Relaxed structures from a DFT study of Mg on Al's site next to a vacancy of O in Al2O3 (R-3c)

They can include metastable forms and reference structures, such as a clean host or a free molecule. Learned potentials proposed many of the starting structures, and made any amorphous part.

A periodic cell (Al75MgO113, charge +1), relaxed in HSE06:
189
Lattice="4.7529 10.9763 -4.3267 7.1293 -9.6043 -4.3267 -11.8822 -1.372 -4.3267" pbc="T T T"
O -0.721 -1.472 -11.926
O 1.644 0.11 -11.91
O -0.916 1.37 -11.915
Al -0.006 0.004 -11.052
Al -0.001 -2.746 -10.574
Al -2.385 1.369 -10.563
Al 2.377 1.373 -10.576
O -1.648 -5.373 -9.736
O -3.833 -4.114 -9.73
O 0.921 -4.114 -9.734
O -1.648 -2.85 -9.739
O 3.097 -2.853 -9.734
O -4.03 -1.264 -9.74
O 0.725 -1.261 -9.741
O 5.478 -1.259 -9.734
O -1.456 -0.005 -9.742
O 3.294 -0.001 -9.743
O -4.029 1.257 -9.731
O 0.725 1.257 -9.743
O 5.476 1.263 -9.739
O -1.645 2.847 -9.735
O 3.102 2.857 -9.747
O -3.822 4.089 -9.726
O 0.924 4.113 -9.737
O -1.641 5.366 -9.725
Al -4.749 -5.487 -8.889
Al -0.001 -5.491 -8.894
Al -2.384 -1.372 -8.906
Al 2.374 -1.366 -8.892
Al 7.121 -1.373 -8.891
Al -4.759 2.729 -8.884
Al 0.003 2.741 -8.893
Al 4.748 2.748 -8.899
Al -2.341 6.839 -8.86
Al -4.757 -8.218 -8.406
Al -2.376 -4.123 -8.418
Al 2.373 -4.113 -8.407
Al -4.766 -0.011 -8.416
Al 0.001 0.001 -8.415
Al 4.749 0.003 -8.41
Al 9.483 0.001 -8.395
Al -2.373 4.107 -8.403
Al 2.374 4.116 -8.413
Al -4.744 8.235 -8.341
O -0.924 -9.619 -7.587
O -3.107 -8.356 -7.587
O -5.483 -6.752 -7.566
O -0.726 -6.75 -7.573
O -3.298 -5.491 -7.57
O 1.455 -5.483 -7.565
O -5.485 -4.239 -7.568
O -0.729 -4.227 -7.569
O 4.022 -4.23 -7.57
O -3.101 -2.642 -7.571
O 1.642 -2.626 -7.559
O 6.4 -2.632 -7.57
O -5.656 -1.404 -7.577
O -0.918 -1.367 -7.561
O 3.832 -1.379 -7.582
O 8.583 -1.367 -7.571
O -3.116 -0.121 -7.585
O 1.648 -0.112 -7.576
O 6.397 -0.112 -7.572
O -5.473 1.484 -7.568
O -0.746 1.477 -7.576
O 4.024 1.485 -7.582
O 8.771 1.489 -7.56
O -3.301 2.746 -7.566
O 1.443 2.737 -7.58
O 6.207 2.748 -7.573
O -5.48 4.009 -7.57
O -0.729 4.001 -7.565
O 4.036 4.024 -7.603
O 8.776 4.008 -7.569
O -7.854 5.61 -7.577
O -3.093 5.593 -7.552
O 1.656 5.608 -7.573
O -5.678 6.866 -7.576
O -0.913 6.862 -7.567
O -3.096 8.123 -7.568
Al -2.402 1.371 -6.752
Al -7.117 -6.866 -6.72
Al -2.374 -6.863 -6.735
Al 2.373 -6.857 -6.725
Al -4.756 -2.764 -6.733
Al -0.006 -2.75 -6.737
Al 4.753 -2.746 -6.736
Al 9.506 -2.736 -6.732
Al -7.122 1.371 -6.729
Al 2.381 1.376 -6.718
Al 7.118 1.372 -6.726
Al -4.749 5.483 -6.722
Al 0.006 5.487 -6.726
Al 4.738 5.491 -6.735
Al -2.367 9.607 -6.723
Al -7.092 -1.352 -6.259
Al -2.411 -1.396 -6.28
Al 2.393 -1.367 -6.255
Al -0.004 2.745 -6.254
Al -9.511 2.751 -6.258
Al 4.753 2.759 -6.265
Al 2.375 6.865 -6.252
Al 2.37 -9.599 -6.241
Al -4.747 -5.494 -6.245
Al 0 -5.485 -6.248
Al 4.759 -5.491 -6.249
Al 7.122 -1.374 -6.246
Al -4.76 2.749 -6.243
Al 7.129 6.777 -6.238
Al -2.375 6.857 -6.23
O -8.796 -1.515 -5.462
O 3.107 2.711 -5.499
O 3.099 -8.118 -5.402
O 0.924 -6.853 -5.409
O 5.689 -6.886 -5.421
O -1.647 -5.591 -5.414
O 3.111 -5.603 -5.404
O 7.852 -5.609 -5.385
O -4.021 -4.004 -5.408
O 0.734 -3.983 -5.401
O 5.483 -4.012 -5.405
O -6.218 -2.753 -5.406
O 3.3 -2.753 -5.411
O -1.441 -2.717 -5.398
O -4.034 -1.489 -5.408
O 5.475 -1.489 -5.402
O 0.756 -1.435 -5.351
O -6.389 0.112 -5.384
O -1.734 0.106 -5.437
O 3.109 0.082 -5.414
O 0.874 1.334 -5.427
O -8.583 1.365 -5.414
O -3.844 1.38 -5.402
O 5.67 1.376 -5.411
O -6.403 2.633 -5.405
O -1.65 2.619 -5.391
O -4.026 4.227 -5.401
O 0.721 4.235 -5.413
O 5.486 4.24 -5.415
O -1.453 5.491 -5.401
O 3.302 5.51 -5.412
O 0.729 6.758 -5.414
O 5.486 6.755 -5.411
O 3.114 8.367 -5.429
O 0.913 9.602 -5.409
O -8.765 -4.089 -5.338
Al -0.139 0.019 -4.725
Al -2.365 -4.113 -4.571
Al 2.391 -4.12 -4.573
Al -9.494 -0.003 -4.575
Al -4.752 -0.001 -4.561
Al 4.742 0.008 -4.57
Al -2.376 4.124 -4.564
Al 2.374 4.134 -4.577
Al 4.75 8.225 -4.569
Al 4.726 -8.21 -4.538
Al 2.367 -6.86 -4.086
Al 4.76 -2.757 -4.101
Al -4.75 -2.741 -4.09
Al 0.024 -2.733 -4.08
Al -7.124 1.371 -4.086
Al -2.401 1.391 -4.093
Mg 2.448 1.489 -4.114
Al 0.005 5.491 -4.083
Al 4.754 5.485 -4.086
O -3.091 -2.845 -3.255
O -0.624 1.206 -3.262
O 3.838 4.116 -3.252
O 1.652 5.414 -3.251
O 1.646 -5.368 -3.245
O -0.911 -4.093 -3.246
O 3.831 -4.12 -3.232
O 1.672 -2.835 -3.229
O -5.469 -1.26 -3.239
O 4.001 -1.285 -3.237
O -0.632 -1.194 -3.239
O -3.276 0.005 -3.243
O 4.117 1.23 -3.203
O -5.474 1.26 -3.236
O -3.096 2.85 -3.232
O 1.618 2.957 -3.217
O -0.928 4.117 -3.242
Al -2.401 -1.38 -2.4
Al 0.018 2.764 -2.413
Al 2.529 -1.581 -2.245
Al -0.135 -0.005 -1.809
O 0.766 1.427 -1.152
O 0.948 -1.348 -1.148
O -1.714 -0.106 -1.059

A periodic cell (Al75MgO113, net moment 1 μB), relaxed in HSE06:
189
Lattice="4.7529 10.9763 -4.3267 7.1293 -9.6043 -4.3267 -11.8822 -1.372 -4.3267" pbc="T T T"
O -0.727 -1.48 -11.908
O 1.646 0.111 -11.903
O -0.918 1.372 -11.908
Al -0.002 0.002 -11.054
Al 0 -2.745 -10.575
Al -2.38 1.372 -10.571
Al 2.377 1.372 -10.576
O -1.65 -5.375 -9.734
O -3.833 -4.112 -9.729
O 0.92 -4.116 -9.734
O -1.647 -2.853 -9.736
O 3.099 -2.856 -9.738
O -4.023 -1.261 -9.741
O 0.726 -1.262 -9.739
O 5.48 -1.259 -9.738
O -1.455 -0.002 -9.741
O 3.296 -0.001 -9.742
O -4.024 1.261 -9.734
O 0.725 1.259 -9.741
O 5.479 1.262 -9.737
O -1.649 2.855 -9.737
O 3.102 2.856 -9.741
O -3.83 4.109 -9.733
O 0.921 4.114 -9.735
O -1.649 5.375 -9.731
Al -4.754 -5.484 -8.887
Al -0.002 -5.492 -8.895
Al -2.379 -1.37 -8.901
Al 2.376 -1.368 -8.892
Al 7.124 -1.373 -8.892
Al -4.756 2.738 -8.891
Al 0.001 2.741 -8.892
Al 4.749 2.744 -8.892
Al -2.367 6.857 -8.885
Al -4.754 -8.223 -8.411
Al -2.376 -4.121 -8.416
Al 2.374 -4.115 -8.412
Al -4.762 -0.009 -8.414
Al 0.005 0.003 -8.412
Al 4.747 0.002 -8.409
Al 9.495 0.001 -8.405
Al -2.376 4.116 -8.411
Al 2.374 4.109 -8.408
Al -4.751 8.235 -8.386
O -0.922 -9.61 -7.576
O -3.106 -8.349 -7.578
O -5.485 -6.751 -7.565
O -0.726 -6.75 -7.572
O -3.298 -5.489 -7.567
O 1.456 -5.487 -7.569
O -5.483 -4.236 -7.568
O -0.728 -4.228 -7.571
O 4.022 -4.23 -7.572
O -3.098 -2.639 -7.57
O 1.644 -2.633 -7.567
O 6.402 -2.632 -7.572
O -5.645 -1.399 -7.576
O -0.919 -1.37 -7.567
O 3.835 -1.386 -7.59
O 8.583 -1.366 -7.571
O -3.11 -0.117 -7.58
O 1.65 -0.115 -7.578
O 6.399 -0.112 -7.573
O -5.47 1.487 -7.569
O -0.747 1.482 -7.585
O 4.025 1.485 -7.58
O 8.775 1.488 -7.569
O -3.299 2.749 -7.571
O 1.445 2.737 -7.576
O 6.209 2.746 -7.573
O -5.482 4.008 -7.572
O -0.732 4.004 -7.57
O 4.033 4.017 -7.594
O 8.777 4.007 -7.572
O -7.855 5.605 -7.573
O -3.104 5.601 -7.569
O 1.651 5.601 -7.572
O -5.676 6.863 -7.573
O -0.92 6.86 -7.571
O -3.102 8.123 -7.572
Al -7.127 -6.861 -6.727
Al -2.375 -6.862 -6.73
Al 2.375 -6.859 -6.726
Al -4.751 -2.757 -6.731
Al -0.002 -2.747 -6.733
Al 4.754 -2.745 -6.734
Al 9.505 -2.737 -6.731
Al -7.124 1.367 -6.733
Al -2.392 1.373 -6.744
Al 2.381 1.37 -6.685
Al 7.122 1.373 -6.728
Al -4.753 5.486 -6.728
Al 0.001 5.485 -6.727
Al 4.746 5.486 -6.731
Al -2.372 9.606 -6.726
Al 4.755 -5.487 -6.25
Al -7.104 -1.356 -6.258
Al -2.396 -1.387 -6.267
Al 2.388 -1.371 -6.255
Al -9.517 2.749 -6.258
Al -0.003 2.739 -6.254
Al 4.744 2.748 -6.253
Al 2.373 -9.601 -6.245
Al -4.752 -5.493 -6.246
Al 0 -5.489 -6.249
Al 7.124 -1.371 -6.246
Al -4.757 2.746 -6.249
Al 7.128 6.833 -6.247
Al -2.377 6.86 -6.244
Al 2.376 6.856 -6.247
O 3.108 2.673 -5.467
O 3.104 -8.12 -5.405
O 0.923 -6.858 -5.41
O 5.68 -6.872 -5.417
O -1.649 -5.597 -5.411
O 3.108 -5.603 -5.407
O 7.849 -5.598 -5.383
O -8.78 -4.024 -5.391
O -4.023 -4.006 -5.407
O 0.73 -3.997 -5.406
O 5.481 -4.008 -5.407
O 3.297 -2.754 -5.412
O -6.21 -2.746 -5.406
O -1.45 -2.734 -5.404
O -8.785 -1.492 -5.426
O -4.026 -1.488 -5.404
O 0.738 -1.466 -5.382
O 5.478 -1.487 -5.406
O -6.386 0.112 -5.383
O -1.697 0.106 -5.425
O 3.123 0.072 -5.44
O 0.866 1.336 -5.444
O -8.582 1.37 -5.409
O -3.837 1.377 -5.406
O 5.678 1.374 -5.412
O -6.4 2.633 -5.406
O -1.653 2.626 -5.401
O -4.026 4.228 -5.406
O 0.72 4.231 -5.411
O 5.485 4.233 -5.413
O -1.457 5.491 -5.407
O 3.298 5.493 -5.408
O 0.726 6.754 -5.413
O 5.481 6.751 -5.409
O 3.107 8.353 -5.417
O 0.919 9.604 -5.408
Al -0.082 0.008 -4.66
Al 4.742 -8.222 -4.555
Al -2.371 -4.118 -4.567
Al 2.383 -4.119 -4.57
Al -9.499 0.002 -4.572
Al -4.748 -0.001 -4.561
Al 4.736 0.012 -4.567
Al -2.376 4.122 -4.567
Al 2.375 4.092 -4.569
Al 4.749 8.224 -4.563
Al 2.371 -6.861 -4.085
Al -4.752 -2.744 -4.088
Al 0.012 -2.741 -4.085
Al 4.754 -2.745 -4.094
Al -7.124 1.37 -4.088
Al -2.388 1.383 -4.091
Al 0.009 5.488 -4.084
Al 4.747 5.482 -4.087
Mg 2.374 1.368 -4.026
O -0.674 1.231 -3.257
O 1.648 -5.373 -3.246
O -0.917 -4.107 -3.245
O 3.831 -4.118 -3.241
O -3.098 -2.853 -3.249
O 1.654 -2.852 -3.238
O -5.472 -1.261 -3.238
O 4.017 -1.274 -3.24
O -0.689 -1.231 -3.246
O -3.285 0.003 -3.243
O 4.128 1.234 -3.206
O -5.475 1.261 -3.237
O -3.1 2.852 -3.239
O 1.613 2.951 -3.211
O -0.931 4.121 -3.243
O 3.837 4.115 -3.246
O 1.651 5.411 -3.247
Al -2.388 -1.378 -2.402
Al 0.009 2.762 -2.408
Al 2.425 -1.441 -2.342
Al -0.061 -0.01 -1.876
O 0.922 -1.365 -1.096
O -1.673 -0.11 -1.074
O 0.745 1.458 -1.117

A periodic cell (Al75MgO113, charge -1), relaxed in HSE06:
189
Lattice="4.7529 10.9763 -4.3267 7.1293 -9.6043 -4.3267 -11.8822 -1.372 -4.3267" pbc="T T T"
O -0.733 -1.485 -11.892
O 1.649 0.111 -11.9
O -0.92 1.373 -11.902
Al 0.002 -0.001 -11.059
Al 0.002 -2.744 -10.576
Al -2.375 1.374 -10.578
Al 2.376 1.37 -10.578
O -1.652 -5.375 -9.731
O -3.834 -4.108 -9.726
O 0.919 -4.119 -9.734
O -1.647 -2.855 -9.734
O 3.1 -2.858 -9.739
O -4.018 -1.259 -9.74
O 0.728 -1.262 -9.736
O 5.482 -1.26 -9.738
O -1.454 -0.001 -9.74
O 3.298 -0.001 -9.74
O -4.02 1.263 -9.736
O 0.726 1.259 -9.74
O 5.482 1.261 -9.736
O -1.65 2.859 -9.738
O 3.102 2.855 -9.738
O -3.834 4.122 -9.736
O 0.919 4.115 -9.734
O -1.652 5.38 -9.733
Al -4.76 -5.48 -8.885
Al -0.003 -5.493 -8.895
Al -2.374 -1.37 -8.894
Al 2.377 -1.37 -8.892
Al 7.126 -1.372 -8.891
Al -4.753 2.745 -8.896
Al 0 2.741 -8.889
Al 4.75 2.742 -8.888
Al -2.385 6.866 -8.899
Al -4.752 -8.224 -8.413
Al -2.376 -4.119 -8.413
Al 2.375 -4.117 -8.415
Al -4.759 -0.007 -8.411
Al 0.008 0.003 -8.409
Al 4.746 0.003 -8.408
Al 9.506 0.002 -8.414
Al -2.377 4.119 -8.415
Al 2.375 4.104 -8.404
Al -4.754 8.229 -8.436
O -0.92 -9.602 -7.567
O -3.105 -8.343 -7.57
O -0.727 -6.75 -7.571
O -5.487 -6.748 -7.563
O -3.298 -5.485 -7.564
O 1.456 -5.49 -7.572
O -5.483 -4.232 -7.568
O -0.727 -4.23 -7.573
O 4.02 -4.228 -7.572
O -3.096 -2.636 -7.568
O 1.646 -2.638 -7.574
O 6.403 -2.632 -7.571
O -5.639 -1.395 -7.575
O -0.92 -1.372 -7.572
O 3.837 -1.39 -7.594
O 8.583 -1.364 -7.57
O -3.104 -0.114 -7.574
O 1.653 -0.117 -7.58
O 6.4 -0.111 -7.573
O -5.467 1.488 -7.569
O -0.747 1.484 -7.592
O 4.027 1.486 -7.579
O 8.779 1.486 -7.575
O -3.297 2.749 -7.573
O 1.447 2.737 -7.575
O 6.213 2.745 -7.574
O -5.483 4.006 -7.573
O -0.733 4.005 -7.573
O 4.036 4.016 -7.592
O 8.779 4.006 -7.573
O -7.856 5.6 -7.569
O -3.106 5.599 -7.571
O 1.647 5.596 -7.571
O -5.675 6.859 -7.567
O -0.923 6.857 -7.572
O -3.105 8.121 -7.573
Al -7.136 -6.857 -6.729
Al -2.377 -6.861 -6.726
Al 2.377 -6.86 -6.728
Al -4.748 -2.749 -6.729
Al 0 -2.748 -6.732
Al 4.753 -2.743 -6.73
Al 9.504 -2.737 -6.73
Al -7.126 1.364 -6.735
Al -2.38 1.371 -6.735
Al 2.38 1.369 -6.657
Al 7.127 1.375 -6.728
Al -4.755 5.489 -6.732
Al -0.003 5.483 -6.726
Al 4.755 5.486 -6.729
Al -2.378 9.603 -6.729
Al 4.752 -5.484 -6.251
Al -7.121 -1.365 -6.257
Al -2.379 -1.377 -6.251
Al 2.382 -1.372 -6.255
Al -9.523 2.749 -6.257
Al -4.754 2.744 -6.252
Al 0 2.733 -6.251
Al -2.378 6.861 -6.252
Al 2.375 -9.603 -6.248
Al -4.756 -5.492 -6.246
Al -0.001 -5.493 -6.25
Al 7.124 -1.369 -6.245
Al 4.741 2.744 -6.249
Al 2.376 6.85 -6.243
Al 7.129 6.883 -6.248
O 3.133 0.069 -5.457
O 0.866 1.343 -5.454
O 3.113 2.662 -5.459
O 3.108 -8.121 -5.408
O 0.924 -6.863 -5.411
O 5.672 -6.859 -5.41
O -1.651 -5.601 -5.41
O 3.104 -5.601 -5.409
O 7.846 -5.585 -5.38
O -8.782 -3.998 -5.405
O -4.025 -4.008 -5.406
O 0.726 -4.011 -5.41
O 5.478 -4.003 -5.406
O -1.458 -2.75 -5.411
O 3.295 -2.754 -5.414
O -6.205 -2.743 -5.406
O -8.777 -1.475 -5.403
O -4.019 -1.488 -5.401
O 0.725 -1.494 -5.409
O 5.48 -1.484 -5.407
O -6.386 0.112 -5.382
O -1.663 0.107 -5.41
O -8.583 1.375 -5.405
O -3.832 1.373 -5.408
O 5.685 1.374 -5.412
O -6.398 2.633 -5.406
O -1.656 2.633 -5.41
O -4.026 4.227 -5.409
O 0.719 4.229 -5.409
O 5.486 4.229 -5.413
O -1.46 5.491 -5.408
O 3.296 5.483 -5.405
O 5.478 6.748 -5.408
O 0.724 6.751 -5.41
O 3.1 8.339 -5.405
O 0.921 9.606 -5.407
Al 4.759 -8.235 -4.571
Al -2.377 -4.121 -4.562
Al 2.375 -4.118 -4.565
Al -9.505 0.003 -4.57
Al -4.747 -0.002 -4.561
Al -0.01 -0.003 -4.585
Al 4.73 0.019 -4.565
Al -2.376 4.119 -4.567
Al 2.376 4.066 -4.565
Al 4.747 8.223 -4.559
Al 2.376 -6.861 -4.085
Al -4.755 -2.747 -4.085
Al -0.001 -2.746 -4.089
Al 4.745 -2.733 -4.086
Al -7.126 1.367 -4.09
Al -2.376 1.373 -4.091
Al 0.012 5.487 -4.083
Al 4.743 5.48 -4.089
Mg 2.314 1.277 -3.946
O -0.745 -1.271 -3.257
O 1.651 -5.377 -3.246
O -0.923 -4.118 -3.245
O 3.831 -4.113 -3.246
O -3.108 -2.861 -3.242
O 1.641 -2.863 -3.247
O -5.477 -1.263 -3.238
O 4.02 -1.261 -3.245
O -3.297 0.002 -3.243
O 4.131 1.238 -3.208
O -5.478 1.262 -3.238
O -0.718 1.26 -3.249
O -3.105 2.854 -3.245
O 1.608 2.952 -3.205
O -0.933 4.125 -3.242
O 3.837 4.114 -3.242
O 1.65 5.413 -3.244
Al 2.31 -1.296 -2.467
Al -2.381 -1.375 -2.4
Al 0.001 2.757 -2.402
Al 0.02 -0.015 -1.947
O 0.905 -1.382 -1.057
O -1.643 -0.114 -1.088
O 0.731 1.485 -1.089

A periodic cell (Al75MgO113, charge +1), relaxed in DD-r2SCAN (32.2% exact exchange):
189
Lattice="4.7188 10.8976 -4.2966 7.0782 -9.5354 -4.2966 -11.797 -1.3622 -4.2966" pbc="T T T"
O -0.716 -1.461 -11.844
O 1.632 0.109 -11.829
O -0.909 1.36 -11.834
Al -0.005 0.004 -10.976
Al -0.001 -2.726 -10.503
Al -2.367 1.359 -10.492
Al 2.36 1.364 -10.505
O -1.636 -5.335 -9.67
O -3.806 -4.084 -9.664
O 0.913 -4.084 -9.668
O -1.635 -2.829 -9.673
O 3.076 -2.832 -9.668
O -4 -1.256 -9.673
O 0.721 -1.253 -9.675
O 5.439 -1.25 -9.668
O -1.446 -0.004 -9.675
O 3.27 -0.001 -9.677
O -3.999 1.249 -9.665
O 0.72 1.249 -9.677
O 5.438 1.255 -9.673
O -1.632 2.827 -9.668
O 3.081 2.836 -9.68
O -3.795 4.06 -9.66
O 0.917 4.083 -9.67
O -1.629 5.328 -9.659
Al -0.001 -5.451 -8.833
Al -4.715 -5.448 -8.828
Al -2.366 -1.361 -8.845
Al 2.357 -1.356 -8.831
Al 7.07 -1.363 -8.83
Al -4.724 2.71 -8.823
Al 0.003 2.721 -8.832
Al 4.714 2.728 -8.838
Al -2.325 6.79 -8.8
Al -2.359 -4.093 -8.361
Al 2.356 -4.083 -8.351
Al -4.731 -0.01 -8.36
Al 0.001 0.002 -8.359
Al 4.715 0.003 -8.353
Al 2.358 4.086 -8.357
Al -4.722 -8.159 -8.35
Al 9.415 0.001 -8.339
Al -2.356 4.078 -8.347
Al -4.71 8.176 -8.287
O 4.007 3.995 -7.551
O -0.916 -9.549 -7.536
O -3.085 -8.295 -7.535
O -5.444 -6.704 -7.515
O -0.721 -6.702 -7.522
O -3.274 -5.452 -7.519
O 1.446 -5.444 -7.514
O -5.446 -4.208 -7.517
O -0.724 -4.195 -7.518
O 3.993 -4.199 -7.519
O -3.079 -2.623 -7.52
O 1.63 -2.608 -7.508
O 6.354 -2.613 -7.519
O -5.615 -1.393 -7.525
O -0.911 -1.357 -7.509
O 3.805 -1.369 -7.53
O 8.522 -1.357 -7.52
O -3.093 -0.119 -7.534
O 1.636 -0.11 -7.525
O 6.351 -0.111 -7.521
O -5.434 1.473 -7.517
O -0.74 1.466 -7.524
O 3.995 1.474 -7.531
O 8.708 1.478 -7.509
O -3.276 2.727 -7.514
O 1.434 2.718 -7.528
O 6.163 2.728 -7.522
O -5.441 3.981 -7.519
O -0.724 3.974 -7.514
O 8.713 3.981 -7.518
O -7.798 5.57 -7.526
O -3.071 5.553 -7.502
O 1.644 5.567 -7.522
O -5.636 6.817 -7.525
O -0.905 6.813 -7.516
O -3.074 8.066 -7.517
Al -7.066 -6.817 -6.674
Al -2.357 -6.813 -6.689
Al 2.356 -6.808 -6.679
Al -4.721 -2.743 -6.686
Al -0.006 -2.73 -6.691
Al 4.719 -2.726 -6.69
Al 9.438 -2.716 -6.685
Al -7.071 1.362 -6.683
Al -2.385 1.362 -6.705
Al 2.364 1.366 -6.671
Al 7.067 1.362 -6.68
Al -4.715 5.444 -6.677
Al 0.006 5.447 -6.68
Al 4.705 5.451 -6.688
Al -2.35 9.539 -6.677
Al 2.353 -9.53 -6.2
Al -4.713 -5.454 -6.204
Al 4.725 -5.451 -6.208
Al 0.001 -5.445 -6.207
Al -2.394 -1.385 -6.238
Al 2.376 -1.358 -6.214
Al 7.071 -1.364 -6.205
Al -7.041 -1.342 -6.217
Al -9.443 2.732 -6.216
Al -4.725 2.73 -6.203
Al -0.004 2.726 -6.212
Al 4.72 2.739 -6.224
Al 7.078 6.73 -6.197
Al -2.358 6.808 -6.189
Al 2.358 6.816 -6.211
O 3.086 2.692 -5.46
O 3.077 -8.06 -5.366
O 0.917 -6.804 -5.373
O 5.648 -6.836 -5.385
O -1.635 -5.551 -5.377
O 3.09 -5.562 -5.368
O -3.992 -3.976 -5.372
O 0.729 -3.955 -5.365
O 5.444 -3.984 -5.369
O -6.174 -2.733 -5.37
O -1.432 -2.697 -5.362
O 3.275 -2.733 -5.374
O -8.732 -1.503 -5.425
O -4.005 -1.478 -5.372
O 5.436 -1.477 -5.366
O -1.72 0.105 -5.4
O 3.088 0.08 -5.378
O 0.867 1.324 -5.39
O -8.522 1.356 -5.377
O -3.817 1.37 -5.366
O 5.629 1.366 -5.375
O -6.356 2.615 -5.369
O -1.637 2.601 -5.355
O -3.996 4.197 -5.365
O 0.716 4.204 -5.377
O 5.448 4.209 -5.379
O -1.443 5.452 -5.365
O 3.278 5.47 -5.376
O 0.724 6.711 -5.378
O 5.447 6.708 -5.374
O 3.092 8.307 -5.393
O 0.906 9.533 -5.373
O 7.796 -5.568 -5.35
O -8.702 -4.058 -5.304
O 0.751 -1.425 -5.316
O -6.343 0.111 -5.348
Al -0.138 0.019 -4.692
Al 4.692 -8.151 -4.508
Al -2.349 -4.083 -4.54
Al 2.374 -4.09 -4.542
Al -9.425 -0.002 -4.544
Al -4.718 0 -4.53
Al 4.708 0.009 -4.539
Al -2.358 4.095 -4.534
Al 2.357 4.104 -4.545
Al 4.716 8.166 -4.538
Al 2.35 -6.811 -4.059
Al -4.716 -2.721 -4.063
Al 0.024 -2.714 -4.053
Al 4.727 -2.736 -4.075
Al -7.073 1.362 -4.06
Al -2.384 1.381 -4.067
Mg 2.43 1.477 -4.088
Al 4.72 5.447 -4.059
Al 0.005 5.452 -4.057
O 1.635 -5.33 -3.224
O -0.904 -4.064 -3.225
O 3.805 -4.09 -3.211
O -3.069 -2.824 -3.234
O 1.66 -2.814 -3.208
O -5.43 -1.251 -3.218
O 3.972 -1.275 -3.216
O -0.628 -1.187 -3.217
O -3.251 0.005 -3.222
O -0.62 1.198 -3.241
O 4.087 1.223 -3.183
O -5.435 1.252 -3.215
O -3.074 2.829 -3.212
O 1.607 2.934 -3.197
O -0.92 4.088 -3.221
O 3.811 4.087 -3.23
O 1.64 5.375 -3.229
Al -2.384 -1.37 -2.385
Al 0.018 2.745 -2.397
Al 2.51 -1.567 -2.232
Al -0.134 -0.003 -1.799
O 0.94 -1.338 -1.142
O -1.701 -0.104 -1.053
O 0.76 1.418 -1.143
